Relaxed structures: R-3m LaCuO2(11-20) on P63/mmc MoTe2(0001)

3 cells of LaCuO2(11-20) on 10 of MoTe2(0001), with [2-201] along [11-20]; the film is strained by −0.6% and −2.4% in the plane and +1.7% along its normal. The learned potential PET-MAD placed the film on the substrate, for up to three pairs of terminations. DFT then relaxed up to 6 Å on each side of the interface, with the rest of the substrate held and the rest of the film rigid, and the same atoms of each slab alone.

The interface (30 Cu, 30 La, 40 Mo, 60 O and 80 Te atoms), relaxed in r2SCAN+rVV10:
240
Lattice="-7.0916 0 0 -1.7729 -15.3538 0 0 0 60.48" pbc="T T F"
Te -7.097 -14.33 7.641
Te -3.551 -14.33 7.641
Te -5.324 -11.259 7.641
Te -1.778 -11.259 7.641
Te -7.097 -8.189 7.641
Te -3.551 -8.189 7.641
Te -5.324 -5.118 7.641
Te -1.778 -5.118 7.641
Te -7.097 -2.047 7.641
Te -3.551 -2.047 7.641
Mo -5.326 -13.306 9.431
Mo -1.78 -13.306 9.431
Mo -7.099 -10.235 9.431
Mo -3.553 -10.235 9.431
Mo -5.326 -7.164 9.431
Mo -1.78 -7.164 9.431
Mo -7.099 -4.094 9.431
Mo -3.553 -4.094 9.431
Mo -5.326 -1.023 9.431
Mo -1.78 -1.023 9.431
Te -7.098 -14.33 11.225
Te -3.552 -14.33 11.225
Te -5.325 -11.26 11.225
Te -1.779 -11.26 11.225
Te -7.098 -8.189 11.225
Te -3.552 -8.189 11.225
Te -5.325 -5.118 11.225
Te -1.779 -5.118 11.225
Te -7.097 -2.047 11.225
Te -3.552 -2.047 11.225
Te -5.319 -13.307 14.702
Te -1.773 -13.307 14.702
Te -7.092 -10.236 14.702
Te -3.546 -10.236 14.702
Te -5.319 -7.165 14.702
Te -1.773 -7.165 14.702
Te -7.092 -4.094 14.702
Te -3.546 -4.094 14.702
Te -5.319 -1.024 14.702
Te -1.773 -1.024 14.702
Mo -7.092 -14.33 16.498
Mo -3.546 -14.33 16.498
Mo -5.319 -11.259 16.498
Mo -1.773 -11.259 16.498
Mo -7.092 -8.189 16.498
Mo -3.546 -8.189 16.498
Mo -5.319 -5.118 16.498
Mo -1.773 -5.118 16.498
Mo -7.092 -2.047 16.498
Mo -3.546 -2.047 16.498
Te -5.319 -13.307 18.293
Te -1.773 -13.307 18.293
Te -7.092 -10.236 18.293
Te -3.546 -10.236 18.293
Te -5.319 -7.165 18.293
Te -1.773 -7.165 18.293
Te -7.092 -4.094 18.293
Te -3.546 -4.094 18.293
Te -5.319 -1.024 18.293
Te -1.773 -1.024 18.293
Te -7.092 -14.33 21.822
Te -3.546 -14.33 21.822
Te -5.319 -11.259 21.822
Te -1.773 -11.259 21.822
Te -7.092 -8.189 21.822
Te -3.546 -8.189 21.822
Te -5.319 -5.118 21.822
Te -1.773 -5.118 21.822
Te -7.092 -2.047 21.822
Te -3.546 -2.047 21.822
Mo -5.319 -13.307 23.617
Mo -1.773 -13.307 23.617
Mo -7.092 -10.236 23.617
Mo -3.546 -10.236 23.617
Mo -5.319 -7.165 23.617
Mo -1.773 -7.165 23.617
Mo -7.092 -4.094 23.617
Mo -3.546 -4.094 23.617
Mo -5.319 -1.024 23.617
Mo -1.773 -1.024 23.617
Te -7.092 -14.33 25.413
Te -3.546 -14.33 25.413
Te -5.319 -11.259 25.413
Te -1.773 -11.259 25.413
Te -7.092 -8.189 25.413
Te -3.546 -8.189 25.413
Te -5.319 -5.118 25.413
Te -1.773 -5.118 25.413
Te -7.092 -2.047 25.413
Te -3.546 -2.047 25.413
Te -5.298 -13.298 28.899
Te -1.751 -13.307 28.91
Te -7.057 -10.253 28.917
Te -3.528 -10.244 28.919
Te -5.285 -7.17 28.909
Te -1.744 -7.169 28.911
Te -7.078 -4.089 28.91
Te -3.511 -4.1 28.907
Te -5.298 -1.037 28.921
Te -1.744 -1.042 28.908
Mo -7.049 -14.329 30.697
Mo -3.546 -14.343 30.68
Mo -5.288 -11.273 30.733
Mo -1.753 -11.249 30.704
Mo -7.065 -8.205 30.689
Mo -3.506 -8.203 30.71
Mo -5.302 -5.101 30.683
Mo -1.74 -5.122 30.717
Mo -7.072 -2.062 30.728
Mo -3.513 -2.059 30.701
Te -1.762 -13.327 32.443
Te -5.285 -7.149 32.448
Te -5.292 -13.325 32.517
Te -7.068 -10.239 32.524
Te -3.518 -10.236 32.529
Te -1.734 -7.178 32.493
Te -7.059 -4.109 32.53
Te -3.531 -4.11 32.501
Te -5.287 -1.016 32.485
Te -1.753 -1.017 32.506
O -1.798 -3.324 35.547
O -7.609 -13.509 35.634
Cu -6.079 -12.612 35.614
O -4.573 -11.678 35.628
O -4.797 -8.463 35.584
La -6.71 -7.197 35.625
Cu -7.366 -2.414 35.645
La -3.677 -2.026 35.598
La -2.387 -12.168 35.652
Cu -3.285 -7.54 35.682
O -1.791 -6.6 35.792
O -5.867 -1.491 35.752
O -2.751 -13.72 37.343
La -7.811 -15.096 37.352
Cu -4.176 -14.78 37.389
La -4.888 -10.013 37.352
O -6.915 -8.641 37.428
O -6.695 -5.74 37.419
La -1.9 -4.845 37.362
Cu -5.36 -4.574 37.402
O -3.943 -3.505 37.383
O -3.729 -0.602 37.438
O -2.599 -10.817 37.535
Cu -1.267 -9.657 37.514
O -7.624 -13.575 39.317
O -4.628 -8.465 39.299
Cu -3.204 -7.391 39.345
O -1.686 -3.324 39.325
Cu -6.208 -12.499 39.37
La -2.638 -12.391 39.396
O -4.823 -11.388 39.427
La -6.71 -7.234 39.388
O -1.824 -6.262 39.411
Cu -0.266 -2.251 39.366
La -3.784 -2.128 39.379
O -5.969 -1.139 39.413
La -7.649 -14.952 41.311
Cu -4.102 -14.953 41.311
O -2.695 -13.848 41.309
O -2.557 -10.939 41.31
La -4.694 -9.834 41.311
Cu -1.147 -9.835 41.311
O -6.831 -8.73 41.309
O -6.694 -5.821 41.31
Cu -5.284 -4.717 41.311
La -1.739 -4.716 41.311
O -3.876 -3.612 41.309
O -3.739 -0.703 41.31
O -7.58 -13.498 43.258
Cu -6.171 -12.394 43.259
La -2.626 -12.393 43.259
O -4.763 -11.289 43.257
O -4.625 -8.38 43.258
La -6.763 -7.275 43.259
Cu -3.216 -7.276 43.259
O -1.808 -6.171 43.257
O -1.67 -3.262 43.258
La -3.808 -2.157 43.259
Cu -0.261 -2.158 43.259
O -5.945 -1.053 43.257
La -7.649 -14.952 45.207
Cu -4.102 -14.953 45.208
O -2.695 -13.848 45.205
O -2.557 -10.939 45.207
La -4.694 -9.834 45.207
Cu -1.147 -9.835 45.208
O -6.831 -8.73 45.205
O -6.694 -5.821 45.207
Cu -5.284 -4.717 45.208
La -1.739 -4.716 45.207
O -3.876 -3.612 45.205
O -3.739 -0.703 45.207
O -7.58 -13.498 47.155
Cu -6.171 -12.394 47.156
La -2.626 -12.393 47.156
O -4.763 -11.289 47.153
O -4.625 -8.38 47.155
La -6.763 -7.275 47.156
Cu -3.216 -7.276 47.156
O -1.808 -6.171 47.153
O -1.67 -3.262 47.155
La -3.808 -2.157 47.156
Cu -0.261 -2.158 47.156
O -5.945 -1.053 47.153
La -7.646 -14.95 49.065
Cu -4.103 -14.961 49.097
O -2.695 -13.854 49.09
O -2.558 -10.946 49.097
La -4.691 -9.832 49.065
Cu -1.148 -9.843 49.097
O -6.832 -8.736 49.09
O -6.695 -5.828 49.097
Cu -5.285 -4.725 49.097
La -1.736 -4.714 49.065
O -3.877 -3.618 49.09
O -3.74 -0.71 49.097
O -7.537 -13.527 51.046
Cu -6.176 -12.384 51.02
O -4.809 -11.249 51.048
O -4.582 -8.409 51.046
Cu -3.221 -7.266 51.02
O -1.854 -6.131 51.048
O -1.627 -3.291 51.046
Cu -0.266 -2.148 51.02
O -5.991 -1.013 51.048
La -2.639 -12.407 51.097
La -6.775 -7.289 51.097
La -3.82 -2.171 51.097
Cu -4.105 -14.975 52.76
O -2.594 -14.043 52.81
O -2.658 -10.796 52.82
Cu -1.15 -9.857 52.76
O -6.731 -8.925 52.81
O -6.795 -5.678 52.82
Cu -5.287 -4.739 52.76
O -3.776 -3.807 52.81
O -3.84 -0.561 52.82
La -7.635 -14.942 52.874
La -4.68 -9.824 52.874
La -1.725 -4.706 52.874

The strained slab of R-3m LaCuO2(11-20) alone (30 Cu, 30 La and 60 O atoms), relaxed in r2SCAN+rVV10:
120
Lattice="-7.0916 0 0 -1.7729 -15.3538 0 0 0 30.72" pbc="T T F"
O -7.649 -13.475 6.747
O -4.695 -8.357 6.747
O -1.739 -3.238 6.745
Cu -6.129 -12.567 6.798
La -2.465 -12.242 6.752
O -4.621 -11.643 6.771
Cu -3.175 -7.45 6.8
La -6.604 -7.125 6.752
O -1.668 -6.525 6.773
Cu -7.31 -2.331 6.797
La -3.647 -2.005 6.752
O -5.803 -1.407 6.77
La -7.783 -15.077 8.47
O -2.749 -13.74 8.487
La -4.828 -9.959 8.47
O -6.886 -8.623 8.488
La -1.872 -4.84 8.47
O -3.93 -3.504 8.487
Cu -4.166 -14.803 8.552
O -2.544 -10.851 8.587
Cu -1.211 -9.686 8.553
O -6.679 -5.734 8.585
Cu -5.346 -4.568 8.551
O -3.725 -0.615 8.587
O -7.593 -13.564 10.44
O -4.637 -8.445 10.44
O -1.683 -3.327 10.441
Cu -6.174 -12.485 10.473
La -2.604 -12.379 10.516
O -4.787 -11.37 10.52
Cu -3.218 -7.367 10.473
La -6.74 -7.261 10.515
O -1.831 -6.252 10.519
Cu -0.265 -2.249 10.474
La -3.786 -2.143 10.516
O -5.969 -1.134 10.52
La -7.646 -14.959 12.43
Cu -4.099 -14.96 12.43
O -2.692 -13.856 12.428
O -2.554 -10.946 12.429
La -4.692 -9.841 12.43
Cu -1.145 -9.842 12.43
O -6.829 -8.738 12.428
O -6.691 -5.828 12.429
Cu -5.281 -4.725 12.43
La -1.737 -4.723 12.43
O -3.874 -3.62 12.428
O -3.736 -0.71 12.429
O -7.577 -13.505 14.378
Cu -6.168 -12.401 14.379
La -2.623 -12.4 14.379
O -4.76 -11.297 14.376
O -4.622 -8.387 14.378
La -6.76 -7.282 14.379
Cu -3.213 -7.284 14.379
O -1.805 -6.179 14.376
O -1.668 -3.269 14.378
La -3.805 -2.164 14.379
Cu -0.258 -2.166 14.379
O -5.942 -1.061 14.376
La -7.646 -14.959 16.327
Cu -4.099 -14.96 16.327
O -2.692 -13.856 16.325
O -2.554 -10.946 16.326
La -4.692 -9.841 16.327
Cu -1.145 -9.842 16.327
O -6.829 -8.738 16.325
O -6.691 -5.828 16.326
Cu -5.281 -4.725 16.327
La -1.737 -4.723 16.327
O -3.874 -3.62 16.325
O -3.736 -0.71 16.326
O -7.577 -13.505 18.274
Cu -6.168 -12.401 18.275
La -2.623 -12.4 18.275
O -4.76 -11.297 18.273
O -4.622 -8.387 18.274
La -6.76 -7.282 18.275
Cu -3.213 -7.284 18.275
O -1.805 -6.179 18.273
O -1.668 -3.269 18.274
La -3.805 -2.164 18.275
Cu -0.258 -2.166 18.275
O -5.942 -1.061 18.273
La -7.644 -14.957 20.184
Cu -4.1 -14.968 20.216
O -2.693 -13.861 20.21
O -2.556 -10.954 20.217
La -4.689 -9.839 20.184
Cu -1.145 -9.85 20.216
O -6.829 -8.743 20.21
O -6.693 -5.836 20.217
Cu -5.282 -4.732 20.216
La -1.734 -4.721 20.184
O -3.874 -3.625 20.21
O -3.738 -0.718 20.217
Cu -6.173 -12.392 22.139
Cu -3.218 -7.273 22.139
Cu -0.263 -2.156 22.139
O -7.534 -13.535 22.166
La -2.636 -12.414 22.216
O -4.806 -11.256 22.168
O -4.579 -8.417 22.166
La -6.773 -7.296 22.216
O -1.852 -6.138 22.168
O -1.624 -3.299 22.166
La -3.818 -2.178 22.216
O -5.988 -1.02 22.168
Cu -4.103 -14.982 23.879
O -2.592 -14.05 23.929
O -2.655 -10.804 23.939
Cu -1.148 -9.864 23.879
O -6.728 -8.932 23.929
O -6.792 -5.686 23.939
Cu -5.284 -4.746 23.879
O -3.773 -3.814 23.929
O -3.837 -0.568 23.939
La -7.632 -14.95 23.993
La -4.677 -9.832 23.993
La -1.722 -4.714 23.993
